Relaxed structures from a DFT study of Si at the coincidence interface of Ir(111) with Ta-terminated WC-type TaN(0001)

They can include metastable forms and reference structures, such as a clean host or a free molecule. Learned potentials proposed many of the starting structures, and made any amorphous part.

A periodic cell (Ir95N39SiTa52), relaxed in r2SCAN with the first 42 atoms held:
187
Lattice="10.8748 0 0 -5.4374 9.4178 0 -5.4374 3.1393 24.319" pbc="T T T"
N 0.795 2.905 20.418
N 3.692 3.577 20.423
N -1.303 5.081 20.423
N 1.629 5.771 20.401
N -6.347 6.482 20.418
N -0.437 7.926 20.418
N 2.497 8.655 20.423
N -4.267 4.31 20.462
N -3.405 7.219 20.454
N -5.475 9.406 20.454
N -2.546 10.105 20.454
N 0.405 10.814 20.462
N -7.564 11.607 20.462
Ta 5.283 3.018 21.908
Ta -2.583 3.983 21.908
Ta 0.355 4.648 21.879
Ta 3.238 5.229 21.879
Ta -4.751 5.972 21.906
Ta -1.693 6.804 21.905
Ta 1.294 7.435 21.879
Ta -6.691 8.131 21.905
Ta -3.809 8.91 21.89
Ta -0.793 9.563 21.906
Ta -8.689 10.312 21.908
Ta -5.882 11.196 21.906
Ta -3.043 11.796 21.905
Ir 1.629 5.771 24.042
Ir 0.355 3.316 24.122
Ir 3.125 3.526 24.098
Ir -1.063 5.597 24.098
Ir -6.483 5.896 24.122
Ir -5.123 8.137 24.125
Ir 0.139 8.101 24.122
Ir -8.05 8.189 24.098
Ir -2.482 8.158 24.125
Ir -3.821 10.435 24.125
Ir -3.694 5.772 24.177
Ir -6.584 10.38 24.177
Ir -1.148 10.579 24.177
Ir -2.432 3.304 24.312
Ir -5.079 3.487 24.312
Ir -9.352 10.521 24.312
Ir 3.016 1.806 2.133
Ir 5.722 1.824 2.096
Ir 0.274 1.899 2.139
Ir 8.421 1.877 2.097
Ir -1.125 4.214 2.111
Ir 1.641 4.199 2.089
Ir 4.336 4.167 2.101
Ir 7.026 4.189 2.095
Ir -2.512 6.54 2.131
Ir 0.247 6.535 2.089
Ir 5.643 6.542 2.135
Ir 2.966 6.574 2.091
Ir -1.062 8.868 2.137
Ir 1.647 8.925 2.103
Ir 4.354 8.964 2.13
Ir -3.818 8.908 2.201
Ir 4.346 1.048 4.333
Ir -1.108 1.072 4.332
Ir 7.061 1.054 4.312
Ir -2.475 3.425 4.319
Ir 0.247 3.432 4.329
Ir 2.966 3.416 4.326
Ir 5.678 3.406 4.311
Ir -3.848 5.762 4.327
Ir -1.106 5.777 4.329
Ir 1.608 5.771 4.317
Ir 4.307 5.761 4.32
Ir 0.272 8.114 4.321
Ir 2.971 8.118 4.326
Ir 1.616 1.066 4.359
Ir -5.196 8.116 4.358
Ir -2.457 8.116 4.356
Ir -1.118 2.616 6.534
Ir 1.586 2.649 6.535
Ir 4.303 2.647 6.535
Ir 7.047 2.631 6.501
Ir -2.446 4.988 6.527
Ir 5.69 4.99 6.529
Ir -1.087 7.33 6.54
Ir -5.195 9.684 6.547
Ir 0.241 9.701 6.543
Ir 2.952 9.66 6.537
Ir 0.251 4.974 6.565
Ir 2.953 4.996 6.563
Ir -3.814 7.337 6.551
Ir 1.596 7.331 6.578
Ir 4.317 7.32 6.556
Ir -2.466 9.702 6.552
Ir 8.395 1.782 8.703
Ir 5.683 1.918 8.698
Ir 7.101 4.208 8.699
Ir 4.325 4.259 8.737
Ir -2.437 6.573 8.749
Ir 0.222 1.809 8.754
Ir 2.957 1.867 8.76
Ir -1.105 4.139 8.776
Ir 1.613 4.184 8.795
Ir 0.236 6.523 8.79
Ir 2.948 6.582 8.807
Ir 5.734 6.56 8.776
Ir -3.825 8.912 8.754
Ir -1.122 8.935 8.784
Ir 1.548 8.928 8.784
Ir 4.322 8.883 8.755
Si -1.419 10.569 10.811
Ir -2.557 3.221 10.919
Ir 5.713 3.59 10.861
Ir -3.706 5.737 10.999
Ir -2.473 8.227 11.05
Ir -6.65 10.364 11.005
Ir 0.281 3.324 11.056
Ir 3.073 3.471 11.076
Ir -1.099 5.538 11.114
Ir 4.306 5.885 11.056
Ir 0.101 7.903 11.117
Ir -5.153 8.095 11.06
Ir 2.735 8.206 11.113
Ir 0.938 10.424 11.115
Ir -3.92 10.455 11.059
Ir 1.589 5.76 11.198
Ta -0.421 1.746 13.292
Ta 2.42 2.365 13.299
Ta 5.351 2.995 13.28
Ta -2.525 3.983 13.29
Ta 0.358 4.639 13.329
Ta 3.258 5.214 13.325
Ta -4.736 5.98 13.28
Ta -1.668 6.833 13.285
Ta 1.33 7.444 13.339
Ta -6.677 8.143 13.283
Ta -3.79 8.903 13.295
Ta -0.755 9.559 13.253
Ta 2.217 10.349 13.28
N -2.096 2.196 14.743
N -4.242 4.311 14.722
N -3.392 7.222 14.734
N -5.463 9.403 14.738
N -2.536 10.097 14.74
N 0.436 10.812 14.734
N 0.817 2.896 14.78
N 3.722 3.561 14.76
N -1.279 5.088 14.781
N 1.645 5.771 14.798
N 4.544 6.481 14.774
N -0.418 7.946 14.766
N 2.516 8.68 14.772
Ta -0.858 9.631 16.149
Ta 2.485 2.38 16.165
Ta 5.409 3.101 16.154
Ta -2.546 3.853 16.16
Ta 0.387 4.574 16.178
Ta 3.314 5.281 16.174
Ta -4.644 6.007 16.158
Ta -1.711 6.745 16.162
Ta 1.232 7.47 16.178
Ta -6.719 8.192 16.162
Ta -3.796 8.909 16.156
Ta 2.076 10.369 16.158
Ta -5.882 11.099 16.163
N 0.804 2.873 17.598
N 3.735 3.583 17.596
N -4.225 4.318 17.596
N -1.303 5.055 17.598
N 1.64 5.773 17.599
N -6.308 6.496 17.595
N -3.389 7.218 17.594
N -0.455 7.949 17.594
N 2.486 8.681 17.598
N -5.469 9.401 17.596
N -2.537 10.11 17.595
N 0.392 10.837 17.594
N -7.562 11.579 17.598
Ta 5.397 3.103 19.035
Ta -2.559 3.848 19.037
Ta 0.374 4.571 19.022
Ta 3.304 5.281 19.02
Ta -4.653 6.008 19.031
Ta -1.72 6.74 19.029
Ta 1.223 7.464 19.021
Ta -6.726 8.192 19.029
Ta -3.804 8.91 19.033
Ta -0.866 9.627 19.03
Ta -8.812 10.365 19.037
Ta -5.893 11.097 19.033
Ta -2.965 11.8 19.029

A periodic cell (Ir95N39SiTa52), relaxed in r2SCAN with the first 42 atoms held:
187
Lattice="10.8748 0 0 -5.4374 9.4178 0 -5.4374 3.1393 24.319" pbc="T T T"
N 0.795 2.905 20.418
N 3.692 3.577 20.423
N -1.303 5.081 20.423
N 1.629 5.771 20.401
N -6.347 6.482 20.418
N -0.437 7.926 20.418
N 2.497 8.655 20.423
N -4.267 4.31 20.462
N -3.405 7.219 20.454
N -5.475 9.406 20.454
N -2.546 10.105 20.454
N 0.405 10.814 20.462
N -7.564 11.607 20.462
Ta 5.283 3.018 21.908
Ta -2.583 3.983 21.908
Ta 0.355 4.648 21.879
Ta 3.238 5.229 21.879
Ta -4.751 5.972 21.906
Ta -1.693 6.804 21.905
Ta 1.294 7.435 21.879
Ta -6.691 8.131 21.905
Ta -3.809 8.91 21.89
Ta -0.793 9.563 21.906
Ta -8.689 10.312 21.908
Ta -5.882 11.196 21.906
Ta -3.043 11.796 21.905
Ir 1.629 5.771 24.042
Ir 0.355 3.316 24.122
Ir 3.125 3.526 24.098
Ir -1.063 5.597 24.098
Ir -6.483 5.896 24.122
Ir -5.123 8.137 24.125
Ir 0.139 8.101 24.122
Ir -8.05 8.189 24.098
Ir -2.482 8.158 24.125
Ir -3.821 10.435 24.125
Ir -3.694 5.772 24.177
Ir -6.584 10.38 24.177
Ir -1.148 10.579 24.177
Ir -2.432 3.304 24.312
Ir -5.079 3.487 24.312
Ir -9.352 10.521 24.312
Ir 3.026 1.804 2.134
Ir 5.731 1.825 2.093
Ir 0.283 1.898 2.135
Ir 8.43 1.876 2.095
Ir -1.115 4.213 2.109
Ir 1.65 4.2 2.087
Ir 4.344 4.168 2.099
Ir 7.034 4.187 2.102
Ir -2.502 6.547 2.137
Ir 0.258 6.538 2.09
Ir 5.65 6.544 2.137
Ir 2.977 6.575 2.089
Ir -1.052 8.871 2.135
Ir 1.656 8.927 2.101
Ir 4.361 8.963 2.131
Ir -3.812 8.91 2.2
Ir 4.355 1.048 4.329
Ir -1.087 1.08 4.333
Ir 7.072 1.057 4.317
Ir -2.453 3.427 4.317
Ir 0.265 3.44 4.313
Ir 2.98 3.411 4.326
Ir 5.7 3.411 4.301
Ir -3.832 5.762 4.328
Ir -1.085 5.771 4.328
Ir 1.628 5.766 4.312
Ir 4.322 5.758 4.323
Ir -2.443 8.103 4.339
Ir 0.283 8.111 4.325
Ir 2.985 8.119 4.324
Ir 1.628 1.071 4.358
Ir -5.182 8.12 4.359
Ir -1.092 2.626 6.53
Ir 4.324 2.646 6.531
Ir 7.058 2.634 6.507
Ir -2.424 4.993 6.534
Ir 5.712 4.985 6.525
Ir -3.796 7.338 6.543
Ir -5.179 9.685 6.55
Ir -2.455 9.705 6.545
Ir 0.258 9.7 6.534
Ir 2.975 9.67 6.532
Ir 1.629 2.63 6.575
Ir 0.278 4.975 6.564
Ir 2.976 4.987 6.568
Ir -1.079 7.347 6.551
Ir 1.616 7.326 6.573
Ir 4.338 7.318 6.558
Si 2.922 1.831 8.694
Ir 8.394 1.793 8.709
Ir 5.657 1.898 8.696
Ir 7.111 4.215 8.699
Ir -2.427 6.582 8.745
Ir 0.232 1.8 8.769
Ir 1.676 4.144 8.812
Ir -1.054 4.16 8.754
Ir 4.366 4.254 8.75
Ir 0.255 6.538 8.797
Ir 2.972 6.562 8.797
Ir 5.743 6.557 8.77
Ir -3.823 8.916 8.754
Ir 1.566 8.905 8.761
Ir 4.341 8.879 8.752
Ir -1.138 8.972 8.765
Ir -2.434 3.32 10.874
Ir 5.756 3.503 10.873
Ir 1.482 10.495 10.905
Ir -3.698 5.747 11.002
Ir -6.64 10.39 11.02
Ir -1.202 10.635 10.957
Ir 0.337 3.349 11.061
Ir 3.092 3.574 11.13
Ir -1.046 5.628 11.078
Ir 4.357 5.892 11.073
Ir -5.136 8.107 11.06
Ir 0.161 8.095 11.072
Ir -2.458 8.195 11.052
Ir 2.826 8.155 11.074
Ir -3.873 10.446 11.073
Ir 1.618 5.782 11.186
Ta -0.434 1.77 13.286
Ta 2.415 2.366 13.297
Ta 5.295 3.02 13.287
Ta -2.58 3.984 13.282
Ta 0.348 4.653 13.323
Ta 3.242 5.228 13.327
Ta -4.738 5.981 13.289
Ta -1.696 6.815 13.283
Ta 1.3 7.451 13.325
Ta 4.185 8.136 13.289
Ta -3.817 8.916 13.286
Ta -0.773 9.585 13.254
Ta 2.181 10.326 13.292
N -2.116 2.191 14.736
N -4.261 4.321 14.736
N -3.402 7.226 14.733
N -5.473 9.409 14.736
N -2.543 10.106 14.732
N 0.408 10.815 14.739
N 0.8 2.906 14.778
N 3.701 3.579 14.774
N -1.301 5.086 14.771
N 1.63 5.776 14.797
N 4.532 6.486 14.779
N -0.438 7.94 14.766
N 2.499 8.664 14.776
Ta 2.471 2.385 16.164
Ta 5.396 3.106 16.159
Ta -2.56 3.851 16.158
Ta 0.373 4.573 16.176
Ta 3.301 5.285 16.178
Ta -4.655 6.011 16.162
Ta -1.722 6.744 16.16
Ta 1.219 7.467 16.176
Ta -6.73 8.194 16.165
Ta -3.806 8.914 16.154
Ta -0.869 9.63 16.153
Ta 2.062 10.368 16.161
Ta -5.894 11.1 16.162
N 0.795 2.875 17.598
N 3.726 3.585 17.598
N -4.233 4.32 17.598
N -1.312 5.054 17.597
N 1.63 5.774 17.599
N -6.316 6.499 17.598
N -3.397 7.222 17.595
N -0.463 7.948 17.594
N 2.478 8.681 17.599
N -5.477 9.403 17.596
N -2.546 10.112 17.594
N 0.384 10.839 17.597
N -7.571 11.579 17.598
Ta 5.392 3.104 19.037
Ta -2.563 3.848 19.036
Ta 0.37 4.571 19.021
Ta 3.299 5.282 19.022
Ta -4.656 6.009 19.032
Ta -1.724 6.741 19.028
Ta 1.219 7.464 19.021
Ta -6.73 8.193 19.03
Ta -3.808 8.911 19.032
Ta -0.87 9.628 19.03
Ta -8.816 10.366 19.037
Ta -5.897 11.098 19.032
Ta -2.969 11.801 19.029

A periodic cell (Ir95N39SiTa52), relaxed in r2SCAN with the first 42 atoms held:
187
Lattice="10.8748 0 0 -5.4374 9.4178 0 -5.4374 3.1393 24.319" pbc="T T T"
N 0.795 2.905 20.418
N 3.692 3.577 20.423
N -1.303 5.081 20.423
N 1.629 5.771 20.401
N -6.347 6.482 20.418
N -0.437 7.926 20.418
N 2.497 8.655 20.423
N -4.267 4.31 20.462
N -3.405 7.219 20.454
N -5.475 9.406 20.454
N -2.546 10.105 20.454
N 0.405 10.814 20.462
N -7.564 11.607 20.462
Ta 5.283 3.018 21.908
Ta -2.583 3.983 21.908
Ta 0.355 4.648 21.879
Ta 3.238 5.229 21.879
Ta -4.751 5.972 21.906
Ta -1.693 6.804 21.905
Ta 1.294 7.435 21.879
Ta -6.691 8.131 21.905
Ta -3.809 8.91 21.89
Ta -0.793 9.563 21.906
Ta -8.689 10.312 21.908
Ta -5.882 11.196 21.906
Ta -3.043 11.796 21.905
Ir 1.629 5.771 24.042
Ir 0.355 3.316 24.122
Ir 3.125 3.526 24.098
Ir -1.063 5.597 24.098
Ir -6.483 5.896 24.122
Ir -5.123 8.137 24.125
Ir 0.139 8.101 24.122
Ir -8.05 8.189 24.098
Ir -2.482 8.158 24.125
Ir -3.821 10.435 24.125
Ir -3.694 5.772 24.177
Ir -6.584 10.38 24.177
Ir -1.148 10.579 24.177
Ir -2.432 3.304 24.312
Ir -5.079 3.487 24.312
Ir -9.352 10.521 24.312
Ir 3.026 1.806 2.128
Ir 5.729 1.825 2.103
Ir 0.286 1.903 2.133
Ir 8.434 1.877 2.103
Ir -1.116 4.221 2.101
Ir 1.651 4.201 2.089
Ir 4.345 4.169 2.1
Ir 7.037 4.194 2.104
Ir -2.502 6.544 2.129
Ir 0.258 6.539 2.089
Ir 5.651 6.543 2.134
Ir 2.979 6.575 2.088
Ir -1.05 8.869 2.134
Ir 1.659 8.925 2.1
Ir 4.364 8.963 2.129
Ir -3.808 8.91 2.202
Ir -1.09 1.089 4.318
Ir 4.371 1.051 4.318
Ir 7.079 1.057 4.314
Ir -2.45 3.432 4.313
Ir 0.274 3.439 4.323
Ir 2.983 3.415 4.326
Ir 5.696 3.409 4.313
Ir -3.83 5.757 4.318
Ir -1.088 5.778 4.326
Ir 1.629 5.772 4.309
Ir 4.326 5.764 4.323
Ir 0.287 8.112 4.323
Ir 2.993 8.122 4.326
Ir 1.63 1.072 4.355
Ir -5.175 8.122 4.356
Ir -2.443 8.12 4.355
Ir -1.092 2.622 6.527
Ir 4.33 2.644 6.524
Ir 7.067 2.633 6.514
Ir -2.429 4.997 6.524
Ir 5.718 4.99 6.527
Ir 0.262 9.704 6.527
Ir 2.988 9.675 6.523
Ir 1.615 2.645 6.555
Ir 0.276 4.989 6.567
Ir 2.984 4.992 6.566
Ir -3.797 7.35 6.554
Ir -1.073 7.349 6.555
Ir 1.627 7.336 6.566
Ir 4.346 7.324 6.553
Ir -5.166 9.683 6.553
Ir -2.462 9.701 6.555
Ir 2.947 1.846 8.746
Ir 8.42 1.794 8.698
Ir 5.665 1.882 8.699
Ir 7.117 4.225 8.699
Ir -2.43 6.596 8.745
Ir 4.372 8.876 8.745
Ir 0.259 1.802 8.765
Ir -1.062 4.171 8.752
Ir 1.639 4.194 8.797
Ir 4.362 4.242 8.752
Ir 0.259 6.554 8.797
Ir 2.992 6.569 8.797
Ir 5.752 6.57 8.766
Si -3.807 8.911 8.765
Ir -1.122 8.946 8.767
Ir 1.589 8.904 8.752
Ir -2.415 3.324 10.873
Ir 5.772 3.495 10.873
Ir 1.533 10.498 10.872
Ir -3.691 5.749 11.005
Ir -5.144 8.118 11.048
Ir -2.451 8.15 11.048
Ir -6.604 10.392 11.002
Ir -3.826 10.467 11.048
Ir -1.127 10.593 11.003
Ir 0.341 3.358 11.068
Ir 3.081 3.526 11.086
Ir -1.041 5.639 11.086
Ir 4.366 5.865 11.07
Ir 0.183 8.097 11.071
Ir 2.848 8.152 11.087
Ir 1.63 5.772 11.179
Ta -0.454 1.774 13.288
Ta 2.389 2.373 13.287
Ta 5.295 3.018 13.285
Ta -2.59 3.975 13.284
Ta 0.346 4.652 13.326
Ta 3.241 5.221 13.327
Ta -4.742 5.968 13.288
Ta -1.695 6.814 13.287
Ta 1.299 7.443 13.326
Ta 4.194 8.13 13.287
Ta -3.809 8.912 13.277
Ta -0.792 9.575 13.289
Ta 2.182 10.323 13.285
N -2.122 2.187 14.739
N -4.266 4.316 14.74
N -3.406 7.222 14.732
N -5.473 9.406 14.733
N -2.548 10.104 14.733
N 0.4 10.812 14.74
N 0.794 2.904 14.778
N 3.694 3.574 14.773
N -1.307 5.082 14.773
N 1.629 5.771 14.798
N 4.529 6.481 14.778
N -0.437 7.928 14.778
N 2.499 8.659 14.773
Ta 2.467 2.382 16.164
Ta 5.391 3.102 16.16
Ta -2.564 3.848 16.16
Ta 0.369 4.571 16.177
Ta 3.299 5.281 16.177
Ta -4.658 6.009 16.162
Ta -1.726 6.74 16.163
Ta 1.219 7.463 16.177
Ta -6.73 8.192 16.164
Ta -3.809 8.91 16.151
Ta -0.871 9.626 16.162
Ta 2.059 10.364 16.16
Ta -5.897 11.097 16.162
N 0.793 2.872 17.598
N 3.724 3.582 17.598
N -4.236 4.317 17.598
N -1.315 5.051 17.598
N 1.629 5.771 17.599
N -6.318 6.497 17.598
N -3.399 7.219 17.595
N -0.464 7.944 17.598
N 2.477 8.68 17.598
N -5.478 9.401 17.595
N -2.549 10.11 17.595
N 0.382 10.837 17.598
N -7.573 11.577 17.598
Ta 5.391 3.102 19.037
Ta -2.564 3.847 19.037
Ta 0.369 4.57 19.021
Ta 3.298 5.281 19.022
Ta -4.658 6.008 19.032
Ta -1.726 6.739 19.029
Ta 1.218 7.462 19.022
Ta -6.731 8.192 19.029
Ta -3.809 8.91 19.032
Ta -0.871 9.626 19.032
Ta -8.816 10.364 19.037
Ta -5.898 11.097 19.032
Ta -2.97 11.8 19.029

A periodic cell (Ir95N39SiTa52), relaxed in r2SCAN with the first 42 atoms held:
187
Lattice="10.8748 0 0 -5.4374 9.4178 0 -5.4374 3.1393 24.319" pbc="T T T"
N 0.795 2.905 20.418
N 3.692 3.577 20.423
N -1.303 5.081 20.423
N 1.629 5.771 20.401
N -6.347 6.482 20.418
N -0.437 7.926 20.418
N 2.497 8.655 20.423
N -4.267 4.31 20.462
N -3.405 7.219 20.454
N -5.475 9.406 20.454
N -2.546 10.105 20.454
N 0.405 10.814 20.462
N -7.564 11.607 20.462
Ta 5.283 3.018 21.908
Ta -2.583 3.983 21.908
Ta 0.355 4.648 21.879
Ta 3.238 5.229 21.879
Ta -4.751 5.972 21.906
Ta -1.693 6.804 21.905
Ta 1.294 7.435 21.879
Ta -6.691 8.131 21.905
Ta -3.809 8.91 21.89
Ta -0.793 9.563 21.906
Ta -8.689 10.312 21.908
Ta -5.882 11.196 21.906
Ta -3.043 11.796 21.905
Ir 1.629 5.771 24.042
Ir 0.355 3.316 24.122
Ir 3.125 3.526 24.098
Ir -1.063 5.597 24.098
Ir -6.483 5.896 24.122
Ir -5.123 8.137 24.125
Ir 0.139 8.101 24.122
Ir -8.05 8.189 24.098
Ir -2.482 8.158 24.125
Ir -3.821 10.435 24.125
Ir -3.694 5.772 24.177
Ir -6.584 10.38 24.177
Ir -1.148 10.579 24.177
Ir -2.432 3.304 24.312
Ir -5.079 3.487 24.312
Ir -9.352 10.521 24.312
Ir 3.051 1.8 2.13
Ir 5.758 1.817 2.093
Ir 0.313 1.893 2.137
Ir 8.459 1.871 2.097
Ir -1.09 4.208 2.106
Ir 1.677 4.192 2.097
Ir 4.373 4.158 2.102
Ir 7.064 4.18 2.098
Ir -2.482 6.534 2.132
Ir 0.276 6.529 2.092
Ir 5.676 6.531 2.138
Ir 2.999 6.564 2.091
Ir -1.032 8.864 2.134
Ir 1.68 8.919 2.098
Ir 4.387 8.954 2.131
Ir -3.786 8.903 2.201
Ir 4.401 1.038 4.328
Ir 7.117 1.046 4.311
Ir -1.048 1.063 4.325
Ir -2.413 3.418 4.314
Ir 0.313 3.422 4.327
Ir 3.028 3.405 4.328
Ir 5.74 3.395 4.312
Ir 4.364 5.746 4.324
Ir -3.792 5.75 4.336
Ir -1.053 5.765 4.33
Ir 1.662 5.759 4.314
Ir 0.32 8.103 4.318
Ir 3.027 8.107 4.319
Ir 1.673 1.059 4.36
Ir -5.142 8.106 4.357
Ir -2.404 8.106 4.358
Ir -1.023 2.617 6.51
Ir 4.381 2.638 6.526
Ir 7.127 2.616 6.509
Ir -2.373 4.97 6.538
Ir 5.764 4.966 6.545
Ir -3.749 7.321 6.548
Ir 1.67 7.295 6.535
Ir 3.03 9.649 6.52
Ir -5.123 9.673 6.546
Ir 0.316 9.69 6.528
Ir 1.68 2.63 6.561
Ir 0.329 4.963 6.571
Ir 3.032 4.972 6.572
Ir -1.021 7.329 6.562
Ir 4.386 7.298 6.551
Ir -2.394 9.695 6.554
Ir 8.524 1.766 8.694
Ir 5.773 1.872 8.716
Ir -3.689 4.187 8.729
Ir -2.366 6.553 8.748
Ir 4.416 8.846 8.732
Ir -3.741 8.888 8.748
Ir 1.642 8.864 8.719
Ir 0.345 1.788 8.765
Ir 3.072 1.836 8.783
Ir -1.016 4.12 8.768
Ir 1.705 4.173 8.806
Ir 4.417 4.225 8.768
Ir -5.069 6.532 8.773
Ir 0.314 6.509 8.798
Ir 3.029 6.56 8.796
Ir -1.041 8.922 8.775
Si 1.666 10.444 10.572
Ir 5.823 3.573 10.925
Ir -2.392 3.172 10.96
Ir -3.599 5.738 11.025
Ir -2.411 8.185 11.032
Ir -6.423 10.346 10.963
Ir -3.724 10.458 11.043
Ir 0.416 3.307 11.1
Ir 3.166 3.496 11.123
Ir -1 5.547 11.092
Ir 4.382 5.886 11.07
Ir 0.135 7.969 11.101
Ir -5.065 8.075 11.063
Ir 2.789 8.234 11.114
Ir -0.833 10.595 11.079
Ir 1.665 5.767 11.185
Ta 2.037 10.392 13.173
Ta -0.525 1.804 13.295
Ta 2.331 2.388 13.304
Ta 5.208 3.047 13.307
Ta -2.622 3.981 13.303
Ta 0.326 4.659 13.329
Ta 3.228 5.24 13.331
Ta -4.769 5.981 13.273
Ta -1.724 6.802 13.281
Ta 1.29 7.46 13.329
Ta 4.157 8.188 13.28
Ta -3.835 8.918 13.285
Ta -0.902 9.55 13.337
N -2.184 2.193 14.709
N -4.308 4.329 14.743
N -3.435 7.228 14.725
N 2.467 8.698 14.733
N -5.514 9.431 14.733
N 0.331 10.828 14.733
N 0.752 2.912 14.785
N 3.652 3.592 14.791
N -1.337 5.085 14.776
N 1.603 5.787 14.8
N 4.506 6.507 14.766
N -0.469 7.932 14.787
N -2.591 10.118 14.756
Ta 2.022 10.377 16.13
Ta 2.434 2.393 16.174
Ta 5.359 3.115 16.166
Ta -2.598 3.855 16.161
Ta 0.341 4.581 16.18
Ta 3.273 5.298 16.179
Ta -4.685 6.021 16.157
Ta -1.751 6.745 16.163
Ta 1.192 7.476 16.175
Ta -6.76 8.21 16.153
Ta -3.84 8.921 16.156
Ta -0.902 9.634 16.175
Ta -5.932 11.106 16.16
N 0.769 2.879 17.601
N 3.702 3.592 17.603
N -4.256 4.326 17.599
N -1.334 5.058 17.598
N 1.61 5.78 17.6
N -6.336 6.508 17.594
N -3.418 7.226 17.594
N -0.482 7.948 17.6
N 2.456 8.693 17.587
N -5.5 9.409 17.594
N -2.572 10.117 17.602
N 0.366 10.843 17.596
N -7.6 11.58 17.59
Ta 5.381 3.106 19.038
Ta -2.575 3.85 19.036
Ta 0.359 4.574 19.022
Ta 3.289 5.286 19.022
Ta -4.668 6.013 19.031
Ta -1.735 6.742 19.03
Ta 1.209 7.467 19.02
Ta -6.741 8.196 19.026
Ta -3.82 8.914 19.033
Ta -0.881 9.63 19.035
Ta 2.048 10.368 19.03
Ta -5.91 11.1 19.031
Ta -2.981 11.804 19.033
